Relaxed surfaces of Y2VAlO6 (P21/c)

Miller indices refer to the conventional cell with roughly a = 7.5 Å, b = 5.2 Å, c = 5.5 Å, beta = 90.2°. A slab's termination, or an adsorbate's site, needn't be the most stable one. Unless it was free, the lattice is the bulk crystal's, which may come from another functional.

A (21-1) slab (12 Al, 72 O, 12 V and 24 Y atoms), relaxed in r2SCAN:
120
Lattice="7.6194 0 0 0.6478 21.2198 0 0 0 22.9895" pbc="T T F"
O 2.246 2.353 7.696
O 2.57 12.963 7.696
O 5.879 5.829 7.806
O 6.203 16.439 7.806
O 5.334 0.251 8.04
O 2.11 7.669 7.998
O 5.658 10.861 8.04
O 2.434 18.279 7.998
O 7.608 9.127 8.494
O 7.932 19.737 8.494
Y 7.695 6.843 8.642
Y 8.019 17.453 8.642
V 1.83 3.752 8.653
V 5.641 4.22 8.717
V 2.154 14.362 8.653
V 5.965 14.83 8.717
O 7.465 3.48 8.802
O 3.656 4.598 8.821
Y 3.965 6.835 8.756
O 7.789 14.09 8.802
O 3.98 15.208 8.821
Y 4.288 17.445 8.756
Y 3.511 1.06 8.951
Y 7.079 1.227 8.963
Al 1.768 9.115 9.02
Y 3.835 11.67 8.951
Y 7.403 11.837 8.963
Al 2.092 19.725 9.02
Al 5.859 9.392 9.094
Al 6.183 20.002 9.094
O 3.912 9.252 9.292
O 4.236 19.862 9.292
O 1.425 0.241 9.598
O 1.749 10.851 9.598
O 5.108 2.435 9.748
O 5.432 13.045 9.748
O 5.966 7.701 9.889
O 6.29 18.311 9.889
O 1.298 5.57 9.966
O 1.622 16.18 9.966
O 2.047 2.923 10.451
O 5.846 5.047 10.527
O 6.35 10.385 10.509
O 2.371 13.533 10.451
O 6.169 15.657 10.527
O 6.673 20.995 10.509
O 1.55 8.245 10.592
O 1.874 18.855 10.592
O 3.711 6.616 10.988
O 4.035 17.225 10.988
Y 3.759 4.23 11.101
Y 4.083 14.84 11.101
Y 7.732 4.149 11.293
Y 8.055 14.758 11.293
O 3.535 0.751 11.498
V 1.63 1.325 11.495
V 5.439 1.325 11.495
O 7.344 1.898 11.492
Al 1.792 6.63 11.495
Al 5.601 6.63 11.495
O 3.859 11.361 11.498
V 1.954 11.934 11.495
V 5.763 11.934 11.495
O 7.668 12.508 11.492
Al 2.116 17.239 11.495
Al 5.925 17.239 11.495
Y 3.471 9.11 11.697
Y 3.795 19.72 11.697
Y 7.444 9.029 11.889
Y 7.768 19.639 11.889
O 7.492 6.643 12.002
O 7.816 17.253 12.002
O 2.033 5.014 12.398
O 2.357 15.624 12.398
O 4.853 2.874 12.481
O 5.357 8.212 12.463
O 1.536 10.336 12.539
O 5.177 13.483 12.481
O 5.681 18.822 12.463
O 1.86 20.946 12.539
O 2.285 7.689 13.023
O 2.609 18.299 13.023
O 5.237 5.558 13.101
O 5.561 16.168 13.101
O 5.771 0.214 13.242
O 6.095 10.824 13.242
O 1.835 2.408 13.391
O 2.158 13.018 13.391
O 7.29 4.007 13.697
O 7.614 14.617 13.697
Al 5.344 3.867 13.896
Al 5.668 14.477 13.896
Y 3.8 1.422 14.027
Y 7.368 1.589 14.039
Al 1.816 4.144 13.969
Y 4.124 12.032 14.027
Y 7.692 12.199 14.039
Al 2.14 14.754 13.969
Y 7.238 6.424 14.233
O 7.547 8.661 14.169
O 3.738 9.779 14.188
Y 7.562 17.034 14.233
O 7.871 19.271 14.169
O 4.062 20.389 14.188
Y 3.508 6.416 14.347
V 5.562 9.039 14.272
V 1.753 9.507 14.337
Y 3.832 17.026 14.347
V 5.886 19.649 14.272
V 2.077 20.117 14.337
O 3.595 4.132 14.495
O 3.919 14.741 14.495
O 5.545 2.398 14.95
O 5.869 13.008 14.95
O 1.473 5.59 14.992
O 1.797 16.2 14.992
O 5.324 7.43 15.183
O 5.648 18.04 15.183
O 1.014 0.296 15.294
O 1.338 10.906 15.294

A (21-1) slab with H added as an adsorbate (12 Al, 1 H, 72 O, 12 V and 24 Y atoms, net moment 1 μB), relaxed in r2SCAN with the first 70 atoms held:
121
Lattice="7.6194 0 0 0.6478 21.2198 0 0 0 22.9895" pbc="T T F"
O 2.246 2.353 6.446
O 2.57 12.963 6.446
O 5.879 5.829 6.556
O 6.203 16.439 6.556
O 2.11 7.669 6.748
O 2.434 18.279 6.748
O 5.334 0.251 6.79
O 5.658 10.861 6.79
O 7.608 9.127 7.244
O 7.932 19.737 7.244
V 1.83 3.752 7.403
Y 7.695 6.843 7.392
V 2.154 14.362 7.403
Y 8.019 17.453 7.392
V 5.641 4.22 7.467
Y 3.965 6.835 7.506
V 5.965 14.83 7.467
Y 4.288 17.445 7.506
O 7.465 3.48 7.552
O 3.656 4.598 7.571
O 7.789 14.09 7.552
O 3.98 15.208 7.571
Y 3.511 1.06 7.701
Y 7.079 1.227 7.713
Y 3.835 11.67 7.701
Y 7.403 11.837 7.713
Al 1.768 9.115 7.77
Al 5.859 9.392 7.844
Al 2.092 19.725 7.77
Al 6.183 20.002 7.844
O 3.912 9.252 8.042
O 4.236 19.862 8.042
O 1.425 0.241 8.348
O 1.749 10.851 8.348
O 5.108 2.435 8.498
O 5.432 13.045 8.498
O 5.966 7.701 8.639
O 6.29 18.311 8.639
O 1.298 5.57 8.716
O 1.622 16.18 8.716
O 2.047 2.923 9.201
O 2.371 13.533 9.201
O 5.846 5.047 9.277
O 1.55 8.245 9.342
O 6.35 10.385 9.259
O 6.169 15.657 9.277
O 1.874 18.855 9.342
O 6.673 20.995 9.259
O 3.711 6.616 9.738
O 4.035 17.225 9.738
Y 3.759 4.23 9.851
Y 4.083 14.84 9.851
Y 7.732 4.149 10.043
Y 8.055 14.758 10.043
O 3.535 0.751 10.248
V 1.63 1.325 10.245
V 5.439 1.325 10.245
O 7.344 1.898 10.242
Al 1.792 6.63 10.245
Al 5.601 6.63 10.245
O 3.859 11.361 10.248
V 1.954 11.934 10.245
V 5.763 11.934 10.245
O 7.668 12.508 10.242
Al 2.116 17.239 10.245
Al 5.925 17.239 10.245
Y 3.471 9.11 10.447
Y 3.795 19.72 10.447
Y 7.444 9.029 10.639
Y 7.768 19.639 10.639
O 7.491 6.645 10.752
O 7.819 17.248 10.751
O 2.026 5.013 11.144
O 2.359 15.611 11.149
O 4.837 2.871 11.232
O 5.366 8.234 11.197
O 5.179 13.485 11.229
O 5.682 18.82 11.213
O 1.521 10.353 11.33
O 1.867 20.937 11.282
O 2.273 7.702 11.767
O 2.611 18.287 11.773
O 5.211 5.592 11.865
O 5.568 16.166 11.851
O 5.771 0.215 11.996
O 6.104 10.836 11.977
O 1.832 2.406 12.14
O 2.162 12.996 12.184
O 7.249 4.003 12.411
O 7.62 14.601 12.434
Al 5.326 3.892 12.637
Al 5.681 14.477 12.643
Al 1.84 4.135 12.709
Al 2.151 14.747 12.726
Y 3.802 1.429 12.782
Y 7.353 1.613 12.789
Y 4.154 12.023 12.756
Y 7.699 12.176 12.759
O 7.548 8.666 12.894
O 3.741 9.791 12.866
O 7.872 19.268 12.916
O 4.062 20.386 12.943
Y 7.234 6.414 12.987
V 5.565 9.023 13.019
Y 7.571 17.039 12.983
V 5.887 19.653 13.022
V 1.794 9.414 13.141
Y 3.84 17.027 13.099
V 2.076 20.126 13.088
Y 3.438 6.462 13.203
O 3.934 14.735 13.248
O 3.593 4.144 13.257
O 5.533 2.41 13.699
O 1.433 5.529 13.745
O 5.901 12.997 13.688
O 1.801 16.189 13.743
O 5.339 7.457 13.944
O 5.654 18.037 13.932
O 1.002 0.302 14.037
O 1.362 10.762 14.03
H 2.245 8.186 14.26

A (21-1) slab with H added as an adsorbate (12 Al, 1 H, 72 O, 12 V and 24 Y atoms, net moment 1 μB), relaxed in r2SCAN with the first 70 atoms held:
121
Lattice="7.6194 0 0 0.6478 21.2198 0 0 0 22.9895" pbc="T T F"
O 2.246 2.353 6.446
O 2.57 12.963 6.446
O 5.879 5.829 6.556
O 6.203 16.439 6.556
O 2.11 7.669 6.748
O 2.434 18.279 6.748
O 5.334 0.251 6.79
O 5.658 10.861 6.79
O 7.608 9.127 7.244
O 7.932 19.737 7.244
V 1.83 3.752 7.403
Y 7.695 6.843 7.392
V 2.154 14.362 7.403
Y 8.019 17.453 7.392
V 5.641 4.22 7.467
Y 3.965 6.835 7.506
V 5.965 14.83 7.467
Y 4.288 17.445 7.506
O 7.465 3.48 7.552
O 3.656 4.598 7.571
O 7.789 14.09 7.552
O 3.98 15.208 7.571
Y 3.511 1.06 7.701
Y 7.079 1.227 7.713
Y 3.835 11.67 7.701
Y 7.403 11.837 7.713
Al 1.768 9.115 7.77
Al 5.859 9.392 7.844
Al 2.092 19.725 7.77
Al 6.183 20.002 7.844
O 3.912 9.252 8.042
O 4.236 19.862 8.042
O 1.425 0.241 8.348
O 1.749 10.851 8.348
O 5.108 2.435 8.498
O 5.432 13.045 8.498
O 5.966 7.701 8.639
O 6.29 18.311 8.639
O 1.298 5.57 8.716
O 1.622 16.18 8.716
O 2.047 2.923 9.201
O 2.371 13.533 9.201
O 5.846 5.047 9.277
O 1.55 8.245 9.342
O 6.35 10.385 9.259
O 6.169 15.657 9.277
O 1.874 18.855 9.342
O 6.673 20.995 9.259
O 3.711 6.616 9.738
O 4.035 17.225 9.738
Y 3.759 4.23 9.851
Y 4.083 14.84 9.851
Y 7.732 4.149 10.043
Y 8.055 14.758 10.043
O 3.535 0.751 10.248
V 1.63 1.325 10.245
V 5.439 1.325 10.245
O 7.344 1.898 10.242
Al 1.792 6.63 10.245
Al 5.601 6.63 10.245
O 3.859 11.361 10.248
V 1.954 11.934 10.245
V 5.763 11.934 10.245
O 7.668 12.508 10.242
Al 2.116 17.239 10.245
Al 5.925 17.239 10.245
Y 3.471 9.11 10.447
Y 3.795 19.72 10.447
Y 7.444 9.029 10.639
Y 7.768 19.639 10.639
O 7.493 6.646 10.753
O 7.819 17.251 10.755
O 4.856 2.879 11.232
O 2.036 5.014 11.158
O 5.357 8.214 11.214
O 5.178 13.48 11.231
O 2.362 15.627 11.154
O 5.673 18.809 11.215
O 1.535 10.337 11.293
O 1.863 20.956 11.325
O 2.283 7.692 11.775
O 5.571 16.144 11.844
O 2.616 18.297 11.779
O 5.237 5.565 11.85
O 5.777 0.204 11.976
O 6.094 10.822 11.99
O 2.158 13.013 12.139
O 1.838 2.403 12.177
O 7.279 4.006 12.44
O 7.629 14.606 12.457
Al 5.342 3.871 12.646
Al 5.674 14.46 12.648
Y 7.353 1.605 12.731
Al 1.833 4.14 12.73
Al 2.122 14.749 12.722
Y 3.813 1.404 12.76
Y 4.122 12.027 12.774
Y 7.698 12.184 12.788
O 7.547 8.66 12.921
O 3.74 9.777 12.942
O 7.82 19.251 12.948
Y 7.241 6.42 12.979
V 5.565 9.036 13.025
Y 7.544 17.029 12.988
V 5.871 19.631 13.036
V 2.102 19.987 13.022
O 4.105 20.418 13.033
Y 3.511 6.42 13.095
V 1.755 9.5 13.088
Y 3.851 16.985 13.074
O 3.916 14.72 13.245
O 3.609 4.145 13.261
O 5.558 2.391 13.694
O 1.472 5.584 13.748
O 5.875 12.997 13.702
O 1.8 16.21 13.742
O 5.328 7.43 13.938
O 5.621 17.998 13.945
O 1.339 10.899 14.05
O 0.984 0.432 14.192
H 0.774 0.289 15.117

A (21-1) slab with H added as an adsorbate (12 Al, 1 H, 72 O, 12 V and 24 Y atoms, net moment 1 μB), relaxed in r2SCAN with the first 70 atoms held:
121
Lattice="7.6194 0 0 0.6478 21.2198 0 0 0 22.9895" pbc="T T F"
O 2.246 2.353 6.446
O 2.57 12.963 6.446
O 5.879 5.829 6.556
O 6.203 16.439 6.556
O 2.11 7.669 6.748
O 2.434 18.279 6.748
O 5.334 0.251 6.79
O 5.658 10.861 6.79
O 7.608 9.127 7.244
O 7.932 19.737 7.244
V 1.83 3.752 7.403
Y 7.695 6.843 7.392
V 2.154 14.362 7.403
Y 8.019 17.453 7.392
V 5.641 4.22 7.467
Y 3.965 6.835 7.506
V 5.965 14.83 7.467
Y 4.288 17.445 7.506
O 7.465 3.48 7.552
O 3.656 4.598 7.571
O 7.789 14.09 7.552
O 3.98 15.208 7.571
Y 3.511 1.06 7.701
Y 7.079 1.227 7.713
Y 3.835 11.67 7.701
Y 7.403 11.837 7.713
Al 1.768 9.115 7.77
Al 5.859 9.392 7.844
Al 2.092 19.725 7.77
Al 6.183 20.002 7.844
O 3.912 9.252 8.042
O 4.236 19.862 8.042
O 1.425 0.241 8.348
O 1.749 10.851 8.348
O 5.108 2.435 8.498
O 5.432 13.045 8.498
O 5.966 7.701 8.639
O 6.29 18.311 8.639
O 1.298 5.57 8.716
O 1.622 16.18 8.716
O 2.047 2.923 9.201
O 2.371 13.533 9.201
O 5.846 5.047 9.277
O 1.55 8.245 9.342
O 6.35 10.385 9.259
O 6.169 15.657 9.277
O 1.874 18.855 9.342
O 6.673 20.995 9.259
O 3.711 6.616 9.738
O 4.035 17.225 9.738
Y 3.759 4.23 9.851
Y 4.083 14.84 9.851
Y 7.732 4.149 10.043
Y 8.055 14.758 10.043
O 3.535 0.751 10.248
V 1.63 1.325 10.245
V 5.439 1.325 10.245
O 7.344 1.898 10.242
Al 1.792 6.63 10.245
Al 5.601 6.63 10.245
O 3.859 11.361 10.248
V 1.954 11.934 10.245
V 5.763 11.934 10.245
O 7.668 12.508 10.242
Al 2.116 17.239 10.245
Al 5.925 17.239 10.245
Y 3.471 9.11 10.447
Y 3.795 19.72 10.447
Y 7.444 9.029 10.639
Y 7.768 19.639 10.639
O 7.497 6.632 10.746
O 7.818 17.257 10.751
O 2.363 15.624 11.149
O 4.869 2.891 11.234
O 2.044 5.018 11.151
O 5.37 8.204 11.209
O 5.168 13.47 11.234
O 5.682 18.825 11.211
O 1.515 10.337 11.287
O 1.861 20.947 11.289
O 2.243 7.674 11.767
O 5.567 16.166 11.845
O 2.61 18.299 11.776
O 5.268 5.589 11.91
O 5.77 0.223 11.994
O 6.081 10.79 11.951
O 1.845 2.406 12.142
O 2.17 12.998 12.164
O 7.633 14.617 12.426
O 7.321 4.015 12.455
Al 5.677 14.475 12.629
Al 5.348 3.881 12.66
Al 1.804 4.144 12.719
Al 2.143 14.739 12.716
Y 3.81 1.42 12.773
Y 7.372 1.591 12.789
O 3.72 9.736 12.79
Y 7.704 12.169 12.813
O 7.548 8.695 12.935
Y 4.152 12.004 12.873
O 7.87 19.27 12.918
O 4.064 20.394 12.94
Y 7.276 6.473 12.955
Y 7.572 17.026 12.98
V 5.886 19.642 13.025
Y 3.476 6.438 13.071
V 5.549 9.146 13.096
V 1.765 9.514 13.078
Y 3.831 17.012 13.096
V 2.077 20.117 13.086
O 3.593 4.157 13.246
O 3.928 14.738 13.246
O 5.551 2.413 13.704
O 1.481 5.614 13.732
O 5.911 13.036 13.69
O 1.802 16.191 13.74
O 5.302 7.609 13.897
O 5.648 18.038 13.929
O 1.006 0.296 14.043
O 1.449 10.925 14.041
H 5.605 10.308 14.322

A (21-1) slab with H added as an adsorbate (12 Al, 1 H, 72 O, 12 V and 24 Y atoms, net moment 0.6 μB), relaxed in r2SCAN with the first 70 atoms held:
121
Lattice="7.6194 0 0 0.6478 21.2198 0 0 0 22.9895" pbc="T T F"
O 2.246 2.353 6.446
O 2.57 12.963 6.446
O 5.879 5.829 6.556
O 6.203 16.439 6.556
O 2.11 7.669 6.748
O 2.434 18.279 6.748
O 5.334 0.251 6.79
O 5.658 10.861 6.79
O 7.608 9.127 7.244
O 7.932 19.737 7.244
V 1.83 3.752 7.403
Y 7.695 6.843 7.392
V 2.154 14.362 7.403
Y 8.019 17.453 7.392
V 5.641 4.22 7.467
Y 3.965 6.835 7.506
V 5.965 14.83 7.467
Y 4.288 17.445 7.506
O 7.465 3.48 7.552
O 3.656 4.598 7.571
O 7.789 14.09 7.552
O 3.98 15.208 7.571
Y 3.511 1.06 7.701
Y 7.079 1.227 7.713
Y 3.835 11.67 7.701
Y 7.403 11.837 7.713
Al 1.768 9.115 7.77
Al 5.859 9.392 7.844
Al 2.092 19.725 7.77
Al 6.183 20.002 7.844
O 3.912 9.252 8.042
O 4.236 19.862 8.042
O 1.425 0.241 8.348
O 1.749 10.851 8.348
O 5.108 2.435 8.498
O 5.432 13.045 8.498
O 5.966 7.701 8.639
O 6.29 18.311 8.639
O 1.298 5.57 8.716
O 1.622 16.18 8.716
O 2.047 2.923 9.201
O 2.371 13.533 9.201
O 5.846 5.047 9.277
O 1.55 8.245 9.342
O 6.35 10.385 9.259
O 6.169 15.657 9.277
O 1.874 18.855 9.342
O 6.673 20.995 9.259
O 3.711 6.616 9.738
O 4.035 17.225 9.738
Y 3.759 4.23 9.851
Y 4.083 14.84 9.851
Y 7.732 4.149 10.043
Y 8.055 14.758 10.043
O 3.535 0.751 10.248
V 1.63 1.325 10.245
V 5.439 1.325 10.245
O 7.344 1.898 10.242
Al 1.792 6.63 10.245
Al 5.601 6.63 10.245
O 3.859 11.361 10.248
V 1.954 11.934 10.245
V 5.763 11.934 10.245
O 7.668 12.508 10.242
Al 2.116 17.239 10.245
Al 5.925 17.239 10.245
Y 3.471 9.11 10.447
Y 3.795 19.72 10.447
Y 7.444 9.029 10.639
Y 7.768 19.639 10.639
O 7.493 6.642 10.751
O 7.811 17.257 10.769
O 2.034 5.016 11.144
O 2.37 15.63 11.13
O 4.862 2.876 11.225
O 5.356 8.207 11.212
O 5.691 18.858 11.199
O 1.54 10.338 11.28
O 5.252 13.495 11.27
O 1.846 20.963 11.291
O 2.283 7.692 11.779
O 5.504 16.178 11.774
O 2.644 18.315 11.796
O 5.24 5.557 11.85
O 5.77 0.223 11.979
O 6.1 10.801 11.973
O 1.827 2.418 12.133
O 2.145 12.966 12.068
O 7.297 4.012 12.448
O 7.725 14.581 12.376
Al 5.354 3.87 12.643
Al 1.807 4.156 12.717
Y 7.659 12.223 12.749
Al 2.053 14.724 12.67
Y 3.785 1.453 12.778
Y 7.376 1.587 12.789
Y 4.13 12.115 12.771
Al 5.675 14.556 12.837
O 7.557 8.664 12.911
O 3.725 9.786 12.921
O 7.85 19.269 12.919
O 4.055 20.449 12.881
Y 7.235 6.44 12.986
V 5.547 9.067 13.006
V 5.857 19.677 12.965
Y 3.518 6.418 13.094
V 1.747 9.533 13.059
Y 3.82 16.917 13.118
Y 7.473 16.946 13.05
V 2.06 20.094 13.052
O 3.594 4.124 13.237
O 3.818 14.613 13.203
O 5.554 2.401 13.696
O 1.477 5.602 13.739
O 5.889 12.965 13.726
O 1.78 16.2 13.711
O 5.323 7.446 13.923
O 5.524 18.223 13.895
O 1.022 0.278 14.02
O 1.322 10.891 14.016
H 6.063 15.641 14.111

A (21-1) slab (12 Al, 72 O, 12 V and 24 Y atoms), relaxed in HSE06+D4 with the first 70 atoms held:
120
Lattice="7.6194 0 0 0.6478 21.2198 0 0 0 22.9895" pbc="T T F"
O 2.246 2.353 6.446
O 2.57 12.963 6.446
O 5.879 5.829 6.556
O 6.203 16.439 6.556
O 2.11 7.669 6.748
O 2.434 18.279 6.748
O 5.334 0.251 6.79
O 5.658 10.861 6.79
O 7.608 9.127 7.244
O 7.932 19.737 7.244
V 1.83 3.752 7.403
Y 7.695 6.843 7.392
V 2.154 14.362 7.403
Y 8.019 17.453 7.392
V 5.641 4.22 7.467
Y 3.965 6.835 7.506
V 5.965 14.83 7.467
Y 4.288 17.445 7.506
O 7.465 3.48 7.552
O 3.656 4.598 7.571
O 7.789 14.09 7.552
O 3.98 15.208 7.571
Y 3.511 1.06 7.701
Y 7.079 1.227 7.713
Y 3.835 11.67 7.701
Y 7.403 11.837 7.713
Al 1.768 9.115 7.77
Al 5.859 9.392 7.844
Al 2.092 19.725 7.77
Al 6.183 20.002 7.844
O 3.912 9.252 8.042
O 4.236 19.862 8.042
O 1.425 0.241 8.348
O 1.749 10.851 8.348
O 5.108 2.435 8.498
O 5.432 13.045 8.498
O 5.966 7.701 8.639
O 6.29 18.311 8.639
O 1.298 5.57 8.716
O 1.622 16.18 8.716
O 2.047 2.923 9.201
O 2.371 13.533 9.201
O 5.846 5.047 9.277
O 1.55 8.245 9.342
O 6.35 10.385 9.259
O 6.169 15.657 9.277
O 1.874 18.855 9.342
O 6.673 20.995 9.259
O 3.711 6.616 9.738
O 4.035 17.225 9.738
Y 3.759 4.23 9.851
Y 4.083 14.84 9.851
Y 7.732 4.149 10.043
Y 8.055 14.758 10.043
O 3.535 0.751 10.248
V 1.63 1.325 10.245
V 5.439 1.325 10.245
O 7.344 1.898 10.242
Al 1.792 6.63 10.245
Al 5.601 6.63 10.245
O 3.859 11.361 10.248
V 1.954 11.934 10.245
V 5.763 11.934 10.245
O 7.668 12.508 10.242
Al 2.116 17.239 10.245
Al 5.925 17.239 10.245
Y 3.471 9.11 10.447
Y 3.795 19.72 10.447
Y 7.444 9.029 10.639
Y 7.768 19.639 10.639
O 7.494 6.647 10.751
O 7.818 17.257 10.751
O 2.036 5.015 11.129
O 2.36 15.625 11.129
O 4.84 2.873 11.213
O 5.357 8.216 11.197
O 5.164 13.483 11.213
O 5.681 18.826 11.197
O 1.531 10.337 11.259
O 1.855 20.947 11.259
O 5.243 5.555 11.837
O 2.295 7.696 11.773
O 5.567 16.165 11.837
O 2.619 18.306 11.773
O 5.773 0.224 11.975
O 6.097 10.834 11.975
O 1.831 2.41 12.119
O 2.155 13.02 12.119
O 7.288 4.01 12.419
O 7.612 14.62 12.419
Al 5.344 3.863 12.616
Al 5.667 14.473 12.616
Y 3.797 1.43 12.739
Al 1.815 4.147 12.693
Y 4.121 12.04 12.739
Al 2.139 14.757 12.693
Y 7.367 1.597 12.771
Y 7.69 12.207 12.771
O 7.537 8.654 12.89
O 3.742 9.799 12.903
O 7.861 19.263 12.89
O 4.066 20.409 12.903
Y 7.231 6.423 12.956
V 5.555 9.042 12.99
Y 7.555 17.033 12.956
V 5.879 19.652 12.99
Y 3.517 6.398 13.056
V 1.748 9.513 13.056
Y 3.841 17.007 13.056
V 2.072 20.123 13.056
O 3.593 4.136 13.213
O 3.917 14.746 13.213
O 5.539 2.4 13.666
O 1.472 5.598 13.702
O 5.863 13.01 13.666
O 1.796 16.208 13.702
O 5.306 7.429 13.886
O 5.63 18.039 13.886
O 0.989 0.308 14.003
O 1.313 10.918 14.003

A (21-1) slab with H added as an adsorbate (12 Al, 1 H, 72 O, 12 V and 24 Y atoms, net moment 1 μB), relaxed in HSE06+D4 with the first 70 atoms held:
121
Lattice="7.6194 0 0 0.6478 21.2198 0 0 0 22.9895" pbc="T T F"
O 2.246 2.353 6.446
O 2.57 12.963 6.446
O 5.879 5.829 6.556
O 6.203 16.439 6.556
O 2.11 7.669 6.748
O 2.434 18.279 6.748
O 5.334 0.251 6.79
O 5.658 10.861 6.79
O 7.608 9.127 7.244
O 7.932 19.737 7.244
V 1.83 3.752 7.403
Y 7.695 6.843 7.392
V 2.154 14.362 7.403
Y 8.019 17.453 7.392
V 5.641 4.22 7.467
Y 3.965 6.835 7.506
V 5.965 14.83 7.467
Y 4.288 17.445 7.506
O 7.465 3.48 7.552
O 3.656 4.598 7.571
O 7.789 14.09 7.552
O 3.98 15.208 7.571
Y 3.511 1.06 7.701
Y 7.079 1.227 7.713
Y 3.835 11.67 7.701
Y 7.403 11.837 7.713
Al 1.768 9.115 7.77
Al 5.859 9.392 7.844
Al 2.092 19.725 7.77
Al 6.183 20.002 7.844
O 3.912 9.252 8.042
O 4.236 19.862 8.042
O 1.425 0.241 8.348
O 1.749 10.851 8.348
O 5.108 2.435 8.498
O 5.432 13.045 8.498
O 5.966 7.701 8.639
O 6.29 18.311 8.639
O 1.298 5.57 8.716
O 1.622 16.18 8.716
O 2.047 2.923 9.201
O 2.371 13.533 9.201
O 5.846 5.047 9.277
O 1.55 8.245 9.342
O 6.35 10.385 9.259
O 6.169 15.657 9.277
O 1.874 18.855 9.342
O 6.673 20.995 9.259
O 3.711 6.616 9.738
O 4.035 17.225 9.738
Y 3.759 4.23 9.851
Y 4.083 14.84 9.851
Y 7.732 4.149 10.043
Y 8.055 14.758 10.043
O 3.535 0.751 10.248
V 1.63 1.325 10.245
V 5.439 1.325 10.245
O 7.344 1.898 10.242
Al 1.792 6.63 10.245
Al 5.601 6.63 10.245
O 3.859 11.361 10.248
V 1.954 11.934 10.245
V 5.763 11.934 10.245
O 7.668 12.508 10.242
Al 2.116 17.239 10.245
Al 5.925 17.239 10.245
Y 3.471 9.11 10.447
Y 3.795 19.72 10.447
Y 7.444 9.029 10.639
Y 7.768 19.639 10.639
O 7.492 6.652 10.75
O 7.821 17.252 10.75
O 2.026 5.011 11.122
O 2.361 15.609 11.13
O 4.824 2.871 11.215
O 5.367 8.24 11.183
O 5.166 13.483 11.212
O 5.682 18.823 11.199
O 1.521 10.349 11.307
O 1.861 20.939 11.252
O 2.285 7.708 11.757
O 5.575 16.163 11.839
O 2.621 18.293 11.773
O 5.213 5.595 11.854
O 5.773 0.225 11.98
O 6.104 10.848 11.963
O 1.828 2.412 12.118
O 2.157 12.995 12.164
O 7.241 4.008 12.383
O 7.618 14.596 12.405
Al 5.322 3.893 12.607
Al 5.681 14.472 12.613
Y 3.799 1.439 12.744
Al 1.843 4.142 12.682
Y 4.152 12.03 12.719
Y 7.695 12.189 12.734
Al 2.15 14.749 12.699
Y 7.349 1.627 12.771
O 3.74 9.811 12.839
O 7.547 8.666 12.867
O 7.863 19.263 12.888
O 4.065 20.407 12.907
Y 7.226 6.417 12.96
V 5.559 9.027 12.988
Y 7.563 17.042 12.956
V 5.878 19.658 12.988
V 1.789 9.42 13.113
Y 3.848 17.009 13.059
V 2.069 20.137 13.058
O 3.59 4.158 13.226
Y 3.442 6.46 13.171
O 3.932 14.737 13.216
O 5.522 2.415 13.665
O 1.429 5.539 13.704
O 5.899 12.998 13.655
O 1.798 16.194 13.704
O 5.331 7.458 13.901
O 5.637 18.037 13.885
O 0.979 0.319 13.995
O 1.348 10.757 13.985
H 2.244 8.204 14.226
